Relaxed crystal structures

Li3Nb4O12 (P1), relaxed in r2SCAN+rVV10:
{"group": "P1", "cell": {"a": 5.119, "b": 5.143, "c": 9.684, "alpha": 75.12, "beta": 75.71, "gamma": 60.58}, "sites": [["Li", "1a", 0, 0, 0], ["Li", "1a", 0.258, 0.2603, 0.2413], ["Li", "1a", 0.7342, 0.7708, 0.7435], ["Nb", "1a", 0.067, 0.1496, 0.6745], ["Nb", "1a", 0.3408, 0.3735, 0.9195], ["Nb", "1a", 0.614, 0.6169, 0.1692], ["Nb", "1a", 0.878, 0.8704, 0.4057], ["O", "1a", 0.076, 0.4906, 0.5658], ["O", "1a", 0.0875, 0.7411, 0.8206], ["O", "1a", 0.2411, 0.867, 0.3096], ["O", "1a", 0.3376, 0.1024, 0.8198], ["O", "1a", 0.3475, 0.5982, 0.069], ["O", "1a", 0.4882, 0.8848, 0.5732], ["O", "1a", 0.6022, 0.9852, 0.0647], ["O", "1a", 0.6047, 0.2318, 0.3094], ["O", "1a", 0.7258, 0.3614, 0.8189], ["O", "1a", 0.8573, 0.0701, 0.5716], ["O", "1a", 0.8635, 0.5992, 0.3122], ["O", "1a", 0.9876, 0.3497, 0.0671]]}

Ti3(BO3)4 (R-3), relaxed in r2SCAN+rVV10:
{"group": "R-3", "cell": {"a": 4.687, "c": 29.714}, "sites": [["Ti", "3a", 0, 0, 0], ["Ti", "6c", "2/3", "1/3", 0.0887], ["B", "6c", "1/3", "2/3", 0.039], ["B", "6c", 0, 0, 0.1199], ["O", "18f", 0.0443, 0.679, 0.0384], ["O", "18f", 0.3061, 0.0327, 0.1182]]}

Sn3(BO3)4 (R-3), relaxed in r2SCAN+rVV10:
{"group": "R-3", "cell": {"a": 4.78, "c": 30.423}, "sites": [["Sn", "3a", 0, 0, 0], ["Sn", "6c", "2/3", "1/3", 0.0912], ["B", "6c", "1/3", "2/3", 0.0403], ["B", "6c", 0, 0, 0.1187], ["O", "18f", 0.0408, 0.6615, 0.0388], ["O", "18f", 0.278, -0.0147, 0.1176]]}

MgSn2(BO3)2(CO3)2 (R-3), relaxed in r2SCAN+rVV10:
{"group": "R-3", "cell": {"a": 4.713, "c": 30.397}, "sites": [["Mg", "3a", 0, 0, 0], ["Sn", "6c", "2/3", "1/3", 0.0812], ["B", "6c", "1/3", "2/3", 0.0417], ["C", "6c", 0, 0, 0.1198], ["O", "18f", 0.04, 0.6635, 0.0413], ["O", "18f", 0.2789, 0.0137, 0.1201]]}

Li3As4O12 (C2/m), relaxed in r2SCAN+rVV10:
{"group": "C2/m", "cell": {"a": 4.876, "b": 8.347, "c": 9.113, "beta": 97.44}, "sites": [["Li", "2a", 0, 0, 0], ["Li", "4g", 0, 0.3487, 0], ["As", "8j", 0.1118, 0.1724, 0.7324], ["O", "4i", 0.0516, 0, 0.3744], ["O", "4i", 0.2545, 0, 0.8568], ["O", "8j", 0.1032, 0.317, 0.3688], ["O", "8j", 0.1719, 0.1863, 0.1417]]}

Li3As4O12 (P-1), relaxed in r2SCAN+rVV10:
{"group": "P-1", "cell": {"a": 4.847, "b": 4.821, "c": 18.024, "alpha": 90.44, "beta": 91.38, "gamma": 119.7}, "sites": [["Li", "2i", 0.3338, 0.6695, 0.0253], ["Li", "2i", 0.3606, 0.6879, 0.234], ["Li", "2i", 0.0502, 0.0325, 0.2853], ["As", "2i", 0.0148, 0.0116, 0.1252], ["As", "2i", 0.6809, 0.3454, 0.1341], ["As", "2i", 0.7564, 0.3926, 0.3825], ["As", "2i", 0.3985, 0.6809, 0.3939], ["O", "2i", 0.3481, 0.3053, 0.0728], ["O", "2i", 0.7101, 0.051, 0.0725], ["O", "2i", 0.9628, 0.6641, 0.0725], ["O", "2i", 0.3479, 0.0516, 0.1864], ["O", "2i", 0.9854, 0.3058, 0.1871], ["O", "2i", 0.7336, 0.6932, 0.1867], ["O", "2i", 0.0772, 0.6772, 0.3298], ["O", "2i", 0.4331, 0.4053, 0.3284], ["O", "2i", 0.6609, 1.0223, 0.336], ["O", "2i", 0.0603, 0.3846, 0.4377], ["O", "2i", 0.7039, 0.6542, 0.4423], ["O", "2i", 0.4393, 0.0112, 0.4632]]}

Li3V4O12 (P-1), relaxed in r2SCAN+rVV10:
{"group": "P-1", "cell": {"a": 4.923, "b": 4.909, "c": 17.963, "alpha": 89.9, "beta": 91.56, "gamma": 120.16}, "sites": [["Li", "2i", 0.3347, 0.667, 0.0171], ["Li", "2i", 0.3665, 0.681, 0.2395], ["Li", "2i", 0.0387, 0.0217, 0.2744], ["V", "2i", 0.0135, 0.0062, 0.1085], ["V", "2i", 0.686, 0.3411, 0.1487], ["V", "2i", 0.7409, 0.3676, 0.3677], ["V", "2i", 0.3975, 0.6536, 0.4032], ["O", "2i", 0.3467, 0.3024, 0.0694], ["O", "2i", 0.7108, 0.043, 0.0692], ["O", "2i", 0.9689, 0.6654, 0.0694], ["O", "2i", 0.3534, 0.0448, 0.1877], ["O", "2i", 0.9883, 0.3027, 0.1881], ["O", "2i", 0.7304, 0.6815, 0.1878], ["O", "2i", 0.0462, 0.6492, 0.322], ["O", "2i", 0.4136, 0.3869, 0.3262], ["O", "2i", 0.655, 0.0049, 0.3314], ["O", "2i", 0.0545, 0.3771, 0.4373], ["O", "2i", 0.6921, 0.6248, 0.442], ["O", "2i", 0.4497, 0.0036, 0.4627]]}

Li3As4O12 (P-1), relaxed in r2SCAN+rVV10:
{"group": "P-1", "cell": {"a": 4.819, "b": 4.82, "c": 18.298, "alpha": 93.82, "beta": 83.01, "gamma": 119.93}, "sites": [["Li", "2i", 0.3223, 0.6678, 0.0247], ["Li", "2i", 0.2309, 0.6735, 0.232], ["Li", "2i", 0.8614, 0.0072, 0.2833], ["As", "2i", 0.9445, 0.004, 0.1244], ["As", "2i", 0.6069, 0.3376, 0.1332], ["As", "2i", 0.4736, 0.3336, 0.3844], ["As", "2i", 0.1454, 0.6849, 0.3898], ["O", "2i", 0.3093, 0.3011, 0.0721], ["O", "2i", 0.6693, 0.0456, 0.0721], ["O", "2i", 0.9247, 0.6607, 0.0721], ["O", "2i", 0.242, 0.0406, 0.1854], ["O", "2i", 0.8821, 0.2961, 0.1854], ["O", "2i", 0.6265, 0.6808, 0.1853], ["O", "2i", 0.8364, 0.6336, 0.3307], ["O", "2i", 0.2063, 0.3879, 0.3303], ["O", "2i", 0.4662, 1.0001, 0.3279], ["O", "2i", 0.7876, 0.3714, 0.4419], ["O", "2i", 0.4314, 0.6495, 0.4418], ["O", "2i", 0.1636, 0.0178, 0.4398]]}

Li3Sb4O12 (P-1), relaxed in r2SCAN+rVV10:
{"group": "P-1", "cell": {"a": 5.25, "b": 5.267, "c": 18.784, "alpha": 79.65, "beta": 91.46, "gamma": 119.14}, "sites": [["Li", "2i", 0.2773, 0.7559, 0.0381], ["Li", "2i", 0.2532, 0.6462, 0.2198], ["Li", "2i", 0.8168, 0.1571, 0.2981], ["Sb", "2i", 0.9348, 0.0314, 0.129], ["Sb", "2i", 0.5968, 0.37, 0.1297], ["Sb", "2i", 0.4648, 0.4256, 0.3865], ["Sb", "2i", 0.1359, 0.7786, 0.3873], ["O", "2i", 0.2792, 0.3841, 0.0723], ["O", "2i", 0.6553, 0.121, 0.0686], ["O", "2i", 0.922, 0.7413, 0.0725], ["O", "2i", 0.2521, 0.0172, 0.1864], ["O", "2i", 0.8765, 0.2802, 0.1901], ["O", "2i", 0.6092, 0.6602, 0.1861], ["O", "2i", 0.8104, 0.7772, 0.3302], ["O", "2i", 0.187, 0.524, 0.3265], ["O", "2i", 0.4636, 0.1453, 0.3279], ["O", "2i", 0.789, 0.4187, 0.4452], ["O", "2i", 0.4181, 0.6874, 0.4454], ["O", "2i", 0.1539, 0.0641, 0.4418]]}

Li3As4O12 (C2/m), relaxed in r2SCAN:
{"group": "C2/m", "cell": {"a": 4.887, "b": 8.377, "c": 9.229, "beta": 97.22}, "sites": [["Li", "2a", 0, 0, 0], ["Li", "4g", 0, 0.3482, 0], ["As", "8j", 0.1139, 0.1722, 0.7346], ["O", "4i", 0.0468, 0, 0.3703], ["O", "4i", 0.2551, 0, 0.8578], ["O", "8j", 0.1014, 0.3158, 0.3657], ["O", "8j", 0.1704, 0.187, 0.1409]]}

Li6Bi8O22(O2) (P-1), relaxed in r2SCAN+rVV10:
{"group": "P-1", "cell": {"a": 5.608, "b": 5.591, "c": 18.332, "alpha": 88.66, "beta": 83.89, "gamma": 120.42}, "sites": [["Li", "2i", 0.2838, 0.7849, 0.0415], ["Li", "2i", 0.2136, 0.7347, 0.2138], ["Li", "2i", 0.1523, 0.08, 0.3027], ["Bi", "2i", -0.0799, 0.1048, 0.1281], ["Bi", "2i", 0.5873, 0.4393, 0.13], ["Bi", "2i", 0.7942, 0.3916, 0.3847], ["Bi", "2i", 0.4527, 0.6978, 0.3822], ["O", "2i", 0.2874, 0.4367, 0.069], ["O", "2i", 0.6374, 0.1481, 0.0658], ["O", "2i", 0.9338, 0.7935, 0.0688], ["O", "2i", 0.2191, 0.1062, 0.193], ["O", "2i", 0.8707, 0.3981, 0.1879], ["O", "2i", 0.5769, 0.7542, 0.1897], ["O", "2i", 0.1607, 0.7234, 0.3204], ["O", "2i", 0.497, 0.3974, 0.3245], ["O", "2i", 0.7758, 0.0669, 0.3248], ["O", "2i", 0.087, 0.3877, 0.4419], ["O", "2i", 0.7333, 0.6749, 0.4414], ["O", "2i", 0.4562, 0.0139, 0.4657]]}

Li3As4O12 (P-1), relaxed in r2SCAN:
{"group": "P-1", "cell": {"a": 4.832, "b": 4.832, "c": 18.491, "alpha": 93.84, "beta": 83.07, "gamma": 119.93}, "sites": [["Li", "2i", 0.3217, 0.6679, 0.0257], ["Li", "2i", 0.2313, 0.6741, 0.2309], ["Li", "2i", 0.8571, 0.0067, 0.2844], ["As", "2i", 0.9445, 0.0044, 0.1247], ["As", "2i", 0.607, 0.3379, 0.1328], ["As", "2i", 0.4698, 0.333, 0.3846], ["As", "2i", 0.1415, 0.6841, 0.3896], ["O", "2i", 0.3085, 0.3004, 0.0726], ["O", "2i", 0.67, 0.0463, 0.0726], ["O", "2i", 0.9238, 0.6613, 0.0727], ["O", "2i", 0.2429, 0.0419, 0.1847], ["O", "2i", 0.8813, 0.296, 0.1849], ["O", "2i", 0.6273, 0.6809, 0.1848], ["O", "2i", 0.832, 0.6321, 0.3313], ["O", "2i", 0.2034, 0.3877, 0.3308], ["O", "2i", 0.4617, 0.9995, 0.3284], ["O", "2i", 0.7845, 0.3728, 0.4414], ["O", "2i", 0.4262, 0.6476, 0.4413], ["O", "2i", 0.1611, 0.0169, 0.4393]]}

Mg3Si4O10(O2) (P-1), relaxed in r2SCAN+rVV10:
{"group": "P-1", "cell": {"a": 5.377, "b": 5.389, "c": 9.388, "alpha": 85, "beta": 99.49, "gamma": 122.71}, "sites": [["Mg", "1a", 0, 0, 0], ["Mg", "2i", 0.3132, 0.6867, -0.0003], ["Si", "2i", 0.7705, 0.0135, 0.2991], ["Si", "2i", 0.0995, 0.6856, 0.2993], ["O", "2i", 0.0541, 0.6884, 0.1231], ["O", "2i", 0.4279, 0.4087, 0.0683], ["O", "2i", 0.7227, 0.0181, 0.1229], ["O", "2i", 0.9769, 0.8765, 0.3521], ["O", "2i", 0.4509, 0.8252, 0.3578], ["O", "2i", 0.9262, 0.3484, 0.3563]]}
